Relaxed structures from a DFT study of these cases:
- an In vacancy with added 2 H near the interface of amorphous Al2O3 on amorphous In3GaZn2O8
- an In vacancy near the interface of amorphous Al2O3 on amorphous In3GaZn2O8

They can include metastable forms and reference structures, such as a clean host or a free molecule. Learned potentials proposed many of the starting structures, and made any amorphous part.

A periodic cell (Al52Ga10H2In29O158Zn20, charge +1), relaxed in r2SCAN:
271
Lattice="11 0 0 0 11 0 0 0 26.1985" pbc="T T T"
O 0.329 10.069 0.217
O 7.529 9.474 0.256
In 8.258 3.516 0.384
In 2.555 3.765 0.641
O 5.557 7.16 0.641
Zn 6.902 0.227 0.827
Zn 3.578 0.353 0.773
O 9.207 5.192 1.038
Ga 5.735 5.269 1.056
In 3.477 7.469 1.107
In 9.381 9.109 1.096
O 5.969 3.199 1.165
O 1.318 7.732 1.169
O 3.854 5.23 1.425
In 0.076 6.04 1.422
Zn 0.048 2.457 1.616
O 9.182 2.256 1.734
O 3.264 9.692 1.752
O 3.292 2.053 1.923
Zn 1.327 9.704 1.966
O 1.029 4.013 2.283
O 5.841 0.124 2.467
O 9.412 7.512 2.453
O 0.857 0.818 2.555
O 8.837 10.523 2.596
Zn 8.437 5.742 2.733
In 5.33 2.142 2.816
O 6.499 5.635 2.799
O 3.921 7.29 3.179
Zn 4.13 5.216 3.417
Ga 10.328 0.125 3.478
Ga 2.331 1.552 3.471
Zn 8.862 2.745 3.552
O 0.542 6.545 3.646
In 4.268 9.476 3.588
O 0.235 9.466 3.655
O 7.154 1.987 3.975
O 9.418 4.523 4.048
O 4.703 3.55 4.237
Ga 10.163 7.763 4.165
In 7.254 10.706 4.173
O 3.523 0.384 4.304
In 0.631 4.473 4.329
Zn 2.29 7.155 4.292
O 6.128 8.936 4.259
O 10.026 1.491 4.626
In 6.404 6.9 4.609
O 2.649 5.322 4.816
O 1.762 2.596 4.887
O 8.516 7.145 5.077
O 2.932 8.729 5.262
Zn 1.165 9.513 5.399
In 6.319 2.892 5.667
O 8.776 10.151 5.654
O 6.821 5.018 5.772
O 10.821 8.139 5.946
O 6.323 0.506 6.012
Zn 4.298 0.51 6.071
In 3.171 3.903 6.136
In 8.951 5.034 6.089
O 0.102 4.886 6.331
O 5.171 6.971 6.342
In 9.149 1.047 6.487
Zn 1.194 1.618 6.52
O 4.504 2.394 6.632
O 8.155 2.981 6.777
In 8.83 8.427 6.944
O 1.164 10.696 6.884
Zn 0.39 6.609 7.097
In 3.857 8.274 7.176
Zn 5.844 5.53 7.407
O 10.635 2.018 7.499
O 4.281 10.313 7.64
O 2.102 2.911 7.702
O 9.358 6.456 7.698
O 1.783 7.791 7.93
In 6.418 10.767 8.028
O 4.157 4.769 8.128
O 7.185 8.767 8.236
Ga 0.933 9.49 8.24
O 8.351 0.591 8.383
In 3.992 2.626 8.707
O 10.169 9.197 8.808
O 5.941 1.779 8.883
In 7.768 2.812 8.882
O 6.778 4.884 9.003
In 0.367 3.093 9.088
Zn 8.594 5.647 9.274
O 4.301 8.062 9.323
O 9.437 3.896 9.69
Zn 2.391 7.545 9.928
O 1.777 9.709 9.879
In 3.904 10.179 9.905
O 3.18 1.166 9.958
In 9.269 0.072 10.155
In 4.751 5.264 10.175
O 5.998 10.404 10.196
Ga 10.185 8.076 10.345
In 6.575 8.344 10.262
O 10.806 1.416 10.374
O 1.844 3.76 10.368
O 8.546 7.203 10.48
O 0.59 6.959 10.601
Zn 1.439 0.488 10.667
O 4.645 3.255 10.739
Zn 5.961 1.567 10.89
O 7.958 1.666 10.864
O 3.196 6.3 11.157
O 6.079 6.461 11.314
Ga 2.997 2.735 11.526
O 9.88 9.541 11.519
In 9.296 2.89 11.843
In 1.429 5.322 11.826
H 5.549 6.917 11.991
O 3.762 9.833 12.011
Zn 8.09 6.281 12.173
O 2.069 1.329 12.298
O 10.851 4.037 12.416
O 6.48 8.745 12.439
O 7.997 4.454 12.588
O 5.345 1.225 12.681
O 2.903 4.059 12.841
Zn 5.476 10.316 12.777
H 3.57 6.943 13.215
O 10.036 1.387 13.296
Ga 9.953 8.986 13.294
O 8.742 7.555 13.499
Ga 0.852 1.416 13.625
In 2.508 9.444 13.551
O 0.655 8.361 13.691
O 3.512 7.582 13.936
O 0.952 5.661 14.013
Ga 5.912 2.043 14.192
O 5.702 3.881 14.223
Al 10.985 4.223 14.152
Al 7.556 4.182 14.277
Zn 3.856 4.39 14.384
O 7.718 2.386 14.477
In 7.09 8.446 14.481
O 1.339 10.909 14.535
O 6.286 10.375 14.626
O 0.954 2.874 14.734
O 9.424 9.923 14.805
Al 0.755 7.093 14.936
O 9.462 4.49 15.018
In 9.161 1.058 15.21
O 7.292 5.69 15.315
O 3.075 9.337 15.644
O 10.22 7.243 15.843
Al 3.66 7.612 15.834
O 5.247 1.542 15.898
O 4.053 5.752 15.854
Al 8.972 5.97 15.942
O 5.625 7.66 15.892
Al 6.13 0.022 16.247
O 1.943 6.883 16.188
Al 1.845 10.485 16.223
O 3.027 3.512 16.255
Al 9.759 8.947 16.288
Al 5.776 5.829 16.352
Al 1.237 2.623 16.509
O 8.073 8.431 16.562
O 10.398 2.048 16.679
Al 2.375 5.184 16.667
O 7.81 0.365 16.756
O 2.073 1.111 16.839
Al 4.551 2.841 16.937
O 0.294 9.701 16.903
O 0.652 4.314 17.007
O 5.742 4.161 17.187
Al 9.778 3.574 17.371
O 5.493 9.822 17.364
O 8.883 5.152 17.513
Al 6.544 8.26 17.452
O 8.041 2.866 17.802
O 3.865 7.733 17.839
O 6.611 6.4 17.932
Al 7.262 4.439 18.096
O 2.6 10.231 18.176
Al 7.904 1.206 18.314
Al 4.097 9.384 18.337
O 4.205 2.017 18.432
O 2.548 5.296 18.422
Al 0.833 9.611 18.64
Al 2.54 1.109 18.682
O 1.427 2.567 18.747
Al 2.709 6.955 18.929
Al 1.106 4.369 19.065
O 1.323 7.993 19.138
O 6.461 0.601 19.154
O 10.197 3.491 19.165
O 6.819 8.552 19.216
O 10.146 9.094 19.249
O 9.323 0.87 19.332
O 0.034 5.75 19.443
O 0.799 0.205 19.523
Al 10.881 1.844 19.501
Al 7.198 6.817 19.666
O 7.484 4.747 19.85
Al 9.421 5.039 19.946
Al 10.654 7.441 19.89
Al 5.064 1.554 19.952
O 8.912 6.813 20.01
O 4.521 9.369 20.13
Al 9.46 10.347 20.247
Al 6.368 10.001 20.275
O 3.339 0.886 20.38
O 3.414 6.79 20.535
O 1.831 4.305 20.876
O 5.916 6.411 20.852
O 5.887 2.854 20.953
O 7.955 10.22 21.065
O 0.434 1.904 21.241
Al 6.111 4.658 21.307
Al 4.805 7.779 21.291
Al 0.943 0.191 21.434
O 5.552 0.383 21.381
O 2.068 9.83 21.542
Al 3.782 10.499 21.475
O 9.803 4.644 21.634
Al 2.92 5.502 21.625
O 0.131 7.441 21.609
O 10.401 10.405 21.717
O 6.145 8.801 21.964
Al 1.353 3.097 22.073
O 4.34 4.591 22.205
Al 6.467 1.705 22.289
Al 1.679 8.16 22.386
Al 0.08 5.765 22.523
O 3.601 8.264 22.584
O 8.135 2.276 22.688
Al 7.535 9.578 22.654
O 7.154 4.853 22.823
O 1.859 6.304 22.787
O 2.74 2.411 22.996
Al 8.777 4.058 22.96
O 0.619 4.046 23.319
O 3.958 10.915 23.295
O 0.982 0.415 23.426
Al 10.436 10.01 23.421
Al 4.112 3.409 23.513
O 8.958 8.908 23.473
O 7.013 0.083 23.585
O 5.557 2.39 23.689
O 9.824 5.909 23.787
Al 2.617 0.856 23.872
O 0.714 8.8 23.863
O 4.971 6.425 24.108
Al 6.524 5.754 24.237
Al 4.105 7.894 24.215
Al 8.467 1.443 24.254
Al 9.22 7.39 24.428
Al 5.381 10.795 24.358
O 9.8 0.316 24.569
O 9.306 3.372 24.596
O 7.522 7.112 24.845
O 5.345 9.089 24.824
Al 0.037 3.86 24.949
O 3.979 3.393 25.3
Al 0.494 0.612 25.366
O 2.78 8.041 25.355
O 2.316 0.624 25.553
Al 5.658 2.59 25.6
O 6.567 4.596 25.581
Al 0.982 8.409 25.63
O 7.428 1.78 25.668
O 5.158 0.76 25.841
O 10.224 7.77 25.828
Al 6.513 8.204 25.83
O 0.42 2.339 25.859
O 0.983 4.956 25.97

A periodic cell (Al52Ga10H2In29O158Zn20, charge +1), relaxed in r2SCAN:
271
Lattice="11 0 0 0 11 0 0 0 26.1985" pbc="T T T"
O 0.349 10.101 0.206
In 8.294 3.507 0.335
O 7.51 9.458 0.253
In 2.544 3.771 0.637
O 5.566 7.121 0.635
Zn 3.555 0.375 0.78
Zn 6.881 0.202 0.855
Ga 5.737 5.237 1.076
O 9.199 5.193 1.058
In 3.482 7.46 1.108
In 9.365 9.122 1.117
O 5.958 3.187 1.173
O 1.322 7.743 1.181
O 3.852 5.223 1.434
In 0.069 6.051 1.443
Zn 0.048 2.493 1.591
O 9.184 2.269 1.728
O 3.27 9.702 1.744
O 3.294 2.068 1.937
Zn 1.333 9.718 1.948
O 1.028 4.025 2.301
O 5.817 0.114 2.489
O 0.87 0.841 2.527
O 9.369 7.518 2.47
O 8.811 10.559 2.564
In 5.322 2.144 2.831
O 6.473 5.62 2.837
Zn 8.412 5.734 2.75
O 3.908 7.304 3.181
Ga 10.326 0.151 3.414
Zn 4.131 5.223 3.421
Ga 2.323 1.569 3.479
Zn 8.858 2.768 3.542
O 0.209 9.481 3.61
In 4.271 9.492 3.584
O 0.52 6.553 3.654
O 7.155 1.982 3.962
O 9.418 4.534 4.074
Ga 10.127 7.766 4.164
In 7.244 10.697 4.178
O 3.512 0.398 4.324
O 4.711 3.56 4.26
Zn 2.272 7.159 4.272
O 6.119 8.917 4.263
In 0.634 4.482 4.353
O 10.063 1.513 4.572
In 6.377 6.884 4.68
O 2.655 5.335 4.822
O 1.789 2.623 4.904
O 8.493 7.127 5.097
O 2.904 8.738 5.257
Zn 1.134 9.518 5.346
O 8.782 10.138 5.608
In 6.371 2.917 5.657
O 6.819 5.022 5.858
O 10.778 8.166 5.923
O 6.318 0.472 6.007
Zn 4.32 0.546 6.082
In 3.235 3.919 6.139
In 8.957 5.029 6.129
In 9.272 1.014 6.428
O 0.115 4.902 6.365
Zn 1.242 1.667 6.544
O 5.236 7.015 6.471
O 4.595 2.423 6.665
O 8.245 2.936 6.679
O 1.02 10.75 6.791
In 8.771 8.411 6.924
Zn 0.333 6.648 7.112
In 3.797 8.286 7.16
O 10.669 2.077 7.521
Zn 5.954 5.567 7.583
O 4.268 10.337 7.647
O 2.219 2.878 7.743
O 9.36 6.473 7.739
O 1.653 7.878 7.907
O 4.152 4.834 8.026
In 6.461 10.709 8.005
O 7.167 8.725 8.236
Ga 0.863 9.58 8.176
O 8.419 0.553 8.29
In 4.205 2.714 8.738
In 7.962 2.708 8.792
O 10.121 9.277 8.805
O 6.056 1.729 8.952
O 7.067 4.652 8.963
In 0.521 3.203 9.063
O 3.963 8.072 9.282
Zn 8.734 5.657 9.412
O 9.593 3.881 9.691
O 1.731 9.899 9.798
In 3.904 10.228 9.859
In 9.494 0.097 10.015
In 3.928 5.626 9.982
Zn 2.103 7.847 10.001
O 3.359 1.329 10.058
O 5.991 10.278 10.169
O 10.972 1.502 10.336
O 2.008 4.091 10.296
Ga 10.03 8.135 10.339
In 6.567 8.194 10.35
O 0.42 7.002 10.516
O 5.76 6.324 10.594
O 8.488 7.216 10.577
Zn 1.617 0.633 10.742
O 4.707 3.674 10.675
O 8.133 1.549 10.777
Zn 6.197 1.224 10.861
Zn 6.5 4.628 11.043
O 2.872 6.729 11.376
Ga 3.137 2.95 11.512
O 9.94 9.626 11.508
In 9.383 2.849 11.762
In 1.298 5.474 11.893
O 3.655 9.973 11.974
O 2.139 1.598 12.317
O 7.817 4.232 12.335
O 10.895 4.019 12.383
O 6.332 8.634 12.446
H 8.548 7.375 12.532
O 5.429 1.238 12.602
O 2.915 4.271 12.802
Zn 5.412 10.285 12.78
H 3.716 7.075 13.18
O 10.079 1.409 13.285
Ga 10.036 9.177 13.29
O 8.81 7.707 13.418
Ga 0.898 1.493 13.62
In 2.527 9.427 13.556
O 0.663 8.397 13.709
O 0.862 5.7 14.031
O 3.545 7.611 13.967
Ga 5.917 2.072 14.133
O 5.68 3.912 14.113
Al 7.537 4.233 14.105
Al 10.942 4.237 14.114
Zn 3.87 4.516 14.345
In 6.968 8.333 14.413
O 7.702 2.443 14.482
O 1.37 10.953 14.485
O 6.257 10.321 14.595
O 0.91 2.928 14.761
O 9.35 4.581 14.765
O 9.462 10.005 14.816
Al 0.711 7.13 14.957
In 9.141 1.115 15.193
O 7.232 5.775 15.187
O 3.032 9.344 15.665
O 5.226 1.546 15.829
Al 8.924 5.959 15.837
O 10.15 7.266 15.807
O 4.031 5.758 15.874
Al 3.635 7.625 15.855
O 5.577 7.667 15.918
Al 6.11 0.015 16.192
O 1.913 6.882 16.188
Al 1.802 10.505 16.197
O 2.993 3.517 16.271
Al 5.766 5.838 16.329
Al 9.71 8.977 16.27
Al 1.206 2.648 16.524
O 8.018 8.473 16.494
O 7.777 0.389 16.732
O 10.359 2.076 16.684
Al 2.351 5.185 16.674
O 2.02 1.12 16.838
Al 4.534 2.835 16.894
O 0.267 9.703 16.895
O 0.612 4.325 17.044
O 5.746 4.153 17.126
O 8.837 5.099 17.376
Al 6.524 8.282 17.431
O 5.47 9.845 17.35
Al 9.743 3.549 17.456
O 3.84 7.75 17.844
O 8.014 2.849 17.871
O 6.618 6.391 17.905
Al 7.245 4.435 18.072
O 2.577 10.245 18.186
Al 7.88 1.178 18.316
Al 4.079 9.405 18.332
O 4.202 2.003 18.396
O 2.524 5.307 18.428
Al 0.813 9.613 18.635
Al 2.522 1.11 18.673
O 1.398 2.566 18.759
Al 2.692 6.966 18.93
Al 1.088 4.377 19.074
O 1.3 7.991 19.132
O 6.448 0.572 19.17
O 10.165 3.489 19.226
O 6.809 8.548 19.195
O 9.307 0.857 19.336
O 10.128 9.089 19.251
O 0.776 0.2 19.541
Al 10.864 1.834 19.528
O 10.998 5.74 19.468
Al 7.188 6.813 19.645
O 7.483 4.757 19.831
Al 5.051 1.54 19.924
Al 10.644 7.441 19.902
Al 9.401 5.044 20.028
O 8.894 6.817 20.033
O 4.514 9.371 20.128
Al 6.361 9.985 20.281
Al 9.453 10.339 20.258
O 3.341 0.885 20.365
O 3.405 6.792 20.529
O 5.902 6.405 20.83
O 5.877 2.854 20.92
O 1.826 4.303 20.87
O 7.948 10.201 21.076
O 0.422 1.902 21.262
Al 6.085 4.661 21.294
Al 4.793 7.775 21.281
O 5.539 0.378 21.396
Al 0.928 0.186 21.451
O 2.063 9.834 21.55
Al 3.773 10.499 21.479
Al 2.919 5.499 21.616
O 0.143 7.434 21.613
O 9.757 4.656 21.718
O 10.391 10.396 21.731
O 6.143 8.778 21.947
Al 1.364 3.094 22.074
O 4.336 4.577 22.188
Al 6.412 1.721 22.259
Al 1.684 8.156 22.393
Al 0.117 5.774 22.562
O 3.608 8.269 22.583
O 8.103 2.177 22.706
Al 7.537 9.52 22.652
O 7.137 4.804 22.809
O 1.896 6.313 22.791
Al 8.709 3.915 22.937
O 2.755 2.397 22.976
O 0.667 4.061 23.314
O 3.945 10.903 23.31
O 0.973 0.414 23.439
Al 10.444 9.989 23.434
Al 4.105 3.41 23.515
O 8.967 8.88 23.474
O 7.005 10.994 23.633
O 5.55 2.383 23.682
Al 2.611 0.862 23.881
O 10.032 5.978 23.924
O 0.725 8.794 23.873
O 4.984 6.398 24.085
Al 8.335 1.233 24.242
Al 6.534 5.72 24.236
Al 4.097 7.855 24.211
Al 5.353 10.749 24.383
Al 9.253 7.393 24.469
O 9.78 0.282 24.571
O 9.284 3.492 24.581
O 7.541 7.078 24.835
O 5.336 9.045 24.828
Al 0.001 3.984 24.924
O 3.977 3.393 25.298
Al 0.472 0.661 25.363
O 2.782 8.024 25.359
O 2.3 0.705 25.566
Al 5.654 2.588 25.608
O 6.561 4.561 25.577
Al 0.986 8.422 25.646
O 7.42 1.754 25.669
O 5.147 0.746 25.845
O 0.362 2.401 25.824
Al 6.519 8.168 25.826
O 10.215 7.822 25.879
O 1 4.993 25.993

A periodic cell (Al52Ga10H2In29O158Zn20, charge +3), relaxed in r2SCAN:
271
Lattice="11 0 0 0 11 0 0 0 26.1985" pbc="T T T"
O 0.35 10.098 0.216
In 8.293 3.508 0.306
O 7.52 9.452 0.269
In 2.555 3.768 0.628
O 5.574 7.117 0.641
Zn 6.851 0.186 0.839
Zn 3.55 0.365 0.77
Ga 5.736 5.23 1.06
O 9.224 5.174 1.057
In 3.493 7.461 1.108
In 9.381 9.138 1.116
O 5.958 3.18 1.168
O 1.336 7.75 1.19
O 3.856 5.22 1.435
In 0.086 6.062 1.422
Zn 0.061 2.475 1.585
O 9.189 2.302 1.738
O 3.267 9.701 1.746
O 3.293 2.061 1.93
Zn 1.329 9.714 1.962
O 1.027 4.019 2.288
O 5.827 0.11 2.5
O 0.85 0.84 2.55
O 9.381 7.524 2.47
O 8.831 10.57 2.592
Zn 8.428 5.742 2.725
In 5.321 2.141 2.822
O 6.491 5.615 2.819
O 3.94 7.301 3.184
Zn 4.134 5.223 3.414
Ga 10.334 0.149 3.475
Ga 2.326 1.559 3.466
Zn 8.855 2.76 3.553
O 0.533 6.558 3.647
In 4.277 9.497 3.575
O 0.221 9.482 3.652
O 7.151 1.994 3.973
O 9.406 4.532 4.056
Ga 10.15 7.769 4.167
In 7.254 10.71 4.18
O 3.518 0.398 4.312
O 4.699 3.553 4.262
In 0.624 4.485 4.324
Zn 2.291 7.167 4.268
O 6.116 8.947 4.306
O 10.02 1.507 4.632
In 6.397 6.905 4.604
O 2.646 5.334 4.807
O 1.76 2.6 4.889
O 8.505 7.149 5.097
O 2.921 8.74 5.253
Zn 1.158 9.525 5.387
In 6.334 2.892 5.673
O 8.766 10.157 5.666
O 6.811 5.023 5.801
O 10.814 8.154 5.946
O 6.329 0.524 6.022
Zn 4.302 0.515 6.07
In 3.191 3.884 6.081
In 8.948 5.048 6.093
O 0.098 4.898 6.33
O 5.161 6.963 6.35
In 9.157 1.051 6.489
Zn 1.195 1.634 6.519
O 4.519 2.398 6.653
O 8.169 2.989 6.781
In 8.823 8.429 6.948
O 1.143 10.714 6.872
Zn 0.392 6.622 7.085
In 3.841 8.285 7.156
Zn 5.827 5.532 7.416
O 10.645 2.037 7.499
O 4.284 10.315 7.637
O 2.102 2.943 7.684
O 9.364 6.465 7.705
O 1.769 7.809 7.926
In 6.418 10.768 8.028
O 4.165 4.784 8.16
O 7.176 8.768 8.246
Ga 0.924 9.512 8.236
O 8.349 0.604 8.382
In 3.974 2.645 8.71
O 10.162 9.215 8.804
O 5.931 1.787 8.894
In 7.774 2.811 8.88
O 6.777 4.887 8.999
In 0.367 3.119 9.096
Zn 8.598 5.653 9.271
O 4.25 8.072 9.316
O 9.433 3.905 9.683
O 3.168 1.178 9.948
Zn 2.394 7.536 9.9
O 1.767 9.729 9.878
In 3.894 10.19 9.9
In 9.273 0.081 10.151
In 4.775 5.257 10.203
O 5.989 10.414 10.195
Ga 10.198 8.093 10.338
In 6.611 8.365 10.277
O 10.802 1.436 10.37
O 1.862 3.78 10.356
O 8.563 7.208 10.477
O 0.612 6.975 10.579
Zn 1.432 0.503 10.668
O 4.652 3.243 10.758
Zn 5.953 1.582 10.887
O 7.947 1.671 10.858
O 3.201 6.307 11.146
O 6.086 6.491 11.306
Ga 2.988 2.749 11.528
O 9.886 9.554 11.51
In 9.29 2.886 11.848
In 1.423 5.341 11.822
H 5.559 6.938 11.991
O 3.778 9.857 12.016
Zn 8.115 6.28 12.17
O 2.065 1.347 12.296
O 10.855 4.04 12.389
O 6.483 8.764 12.449
O 7.981 4.454 12.556
O 5.361 1.218 12.677
O 2.917 4.095 12.828
Zn 5.477 10.322 12.795
H 3.577 6.94 13.22
O 10.034 1.39 13.291
Ga 9.958 9.012 13.289
O 8.73 7.587 13.469
Ga 0.847 1.418 13.628
In 2.512 9.442 13.552
O 0.654 8.366 13.676
O 3.529 7.59 13.931
O 0.946 5.671 13.99
Al 10.981 4.23 14.128
Ga 5.914 2.059 14.192
O 5.699 3.893 14.198
Al 7.56 4.198 14.258
Zn 3.854 4.398 14.395
O 7.719 2.399 14.46
In 7.098 8.446 14.504
O 1.338 10.909 14.526
O 6.279 10.377 14.619
O 0.952 2.888 14.724
O 9.419 9.933 14.802
Al 0.748 7.098 14.924
O 9.449 4.512 14.959
In 9.149 1.067 15.21
O 7.289 5.706 15.299
O 3.073 9.34 15.638
O 10.206 7.248 15.821
Al 3.661 7.616 15.835
O 5.239 1.549 15.883
O 4.055 5.758 15.857
Al 8.975 5.957 15.927
O 5.626 7.667 15.898
Al 6.118 0.029 16.244
O 3.024 3.519 16.241
O 1.937 6.881 16.176
Al 1.841 10.487 16.22
Al 9.756 8.953 16.283
Al 5.78 5.836 16.35
Al 1.226 2.625 16.502
O 8.068 8.453 16.563
O 7.797 0.377 16.75
O 10.39 2.057 16.67
Al 2.372 5.188 16.665
O 2.066 1.116 16.83
Al 4.549 2.848 16.929
O 0.291 9.7 16.899
O 0.646 4.312 17.026
O 5.749 4.162 17.174
Al 9.772 3.559 17.408
O 5.491 9.828 17.366
O 8.886 5.137 17.491
Al 6.543 8.266 17.458
O 8.04 2.859 17.826
O 3.861 7.741 17.829
O 6.621 6.398 17.932
Al 7.265 4.439 18.093
O 2.594 10.23 18.169
Al 7.899 1.195 18.321
Al 4.096 9.391 18.339
O 4.203 2.014 18.417
O 2.543 5.297 18.419
Al 0.828 9.607 18.635
Al 2.538 1.105 18.672
O 1.416 2.552 18.748
Al 2.712 6.958 18.915
Al 1.114 4.352 19.062
O 1.313 7.981 19.128
O 6.459 0.587 19.167
O 10.191 3.485 19.198
O 6.825 8.548 19.22
O 10.141 9.085 19.247
O 9.32 0.859 19.339
O 0.796 0.192 19.532
Al 10.88 1.829 19.515
O 0.04 5.728 19.503
Al 7.201 6.814 19.664
Al 5.058 1.545 19.932
O 7.493 4.743 19.853
Al 10.655 7.438 19.877
Al 9.413 5.019 20.003
O 8.921 6.803 20.025
O 4.523 9.367 20.133
Al 6.372 9.992 20.286
Al 9.458 10.335 20.254
O 3.346 0.879 20.367
O 3.429 6.784 20.512
O 5.881 2.854 20.93
O 1.849 4.277 20.854
O 5.922 6.404 20.852
O 7.958 10.202 21.084
O 0.43 1.892 21.254
Al 6.103 4.657 21.298
Al 4.805 7.771 21.284
Al 0.941 0.177 21.437
O 5.548 0.377 21.396
Al 3.788 10.504 21.475
Al 2.938 5.481 21.579
O 0.148 7.429 21.605
O 2.081 9.825 21.551
O 9.761 4.641 21.707
O 10.411 10.372 21.719
O 6.142 8.781 21.962
Al 1.378 3.077 22.067
O 4.341 4.577 22.194
Al 6.419 1.719 22.26
Al 1.707 8.174 22.401
Al 0.099 5.736 22.552
O 3.61 8.232 22.594
O 8.11 2.16 22.713
O 1.871 6.307 22.722
Al 7.548 9.511 22.655
O 7.148 4.791 22.814
Al 8.712 3.894 22.929
O 2.763 2.384 22.976
O 0.68 4.054 23.306
O 3.948 10.885 23.308
O 0.974 0.403 23.436
Al 10.456 9.992 23.427
Al 4.112 3.402 23.515
O 8.983 8.875 23.471
O 7.011 10.976 23.643
O 5.555 2.371 23.687
Al 2.614 0.848 23.876
O 10.045 5.984 23.917
O 0.733 8.785 23.871
O 4.994 6.381 24.106
Al 8.329 1.203 24.242
Al 6.552 5.716 24.235
Al 4.114 7.844 24.223
Al 5.356 10.734 24.379
Al 9.266 7.395 24.471
O 9.784 0.272 24.574
O 9.296 3.504 24.577
O 7.555 7.075 24.84
O 5.342 9.036 24.842
Al 0.013 3.974 24.918
O 3.985 3.387 25.298
Al 0.472 0.654 25.358
O 2.784 8.005 25.357
O 2.298 0.697 25.561
Al 5.654 2.572 25.605
O 6.575 4.561 25.581
Al 0.995 8.419 25.648
O 7.427 1.745 25.672
O 5.151 0.732 25.846
O 0.36 2.393 25.828
Al 6.533 8.162 25.832
O 10.229 7.809 25.889
O 1.013 4.989 25.984
